Relaxed crystal structures

CrSeBr (F-43m), relaxed in r2SCAN+rVV10:
{"group": "F-43m", "cell": {"a": 10.409}, "sites": [["Cr", "16e", 0.6199, 0.6199, 0.6199], ["Se", "16e", 0.3828, 0.3828, 0.3828], ["Br", "16e", 0.8718, 0.8718, 0.8718]]}

CrTeI (P41212), relaxed in r2SCAN+rVV10:
{"group": "P4_12_12", "cell": {"a": 7.898, "c": 11.275}, "sites": [["Cr", "8b", 0.251, 0.0038, 0.1208], ["Te", "8b", 0.0105, 0.2518, 0.1184], ["I", "8b", 0.4935, 0.2528, 0.1241]]}

CrTeBr (I41md), relaxed in r2SCAN+rVV10:
{"group": "I4_1md", "cell": {"a": 7.724, "c": 10.619}, "sites": [["Cr", "8b", 0, 0.2508, 0], ["Te", "8b", 0, 0.26, 0.2521], ["Br", "8b", 0, 0.2347, 0.7493]]}

CrSeI (I41md), relaxed in r2SCAN+rVV10:
{"group": "I4_1md", "cell": {"a": 7.684, "c": 10.516}, "sites": [["Cr", "8b", 0, 0.2324, 0], ["Se", "8b", 0, 0.2734, 0.2383], ["I", "8b", 0, 0.2482, 0.7357]]}

CrTeAt (I41md), relaxed in r2SCAN+rVV10:
{"group": "I4_1md", "cell": {"a": 8.106, "c": 11.202}, "sites": [["Cr", "8b", 0, 0.2399, 0], ["Te", "8b", 0, 0.2682, 0.242], ["At", "8b", 0, 0.2484, 0.7409]]}

CrTeI (F-43m), relaxed in r2SCAN+rVV10:
{"group": "F-43m", "cell": {"a": 11.268}, "sites": [["Cr", "16e", 0.122, 0.122, 0.122], ["Te", "16e", 0.8828, 0.8828, 0.8828], ["I", "16e", 0.3731, 0.3731, 0.3731]]}
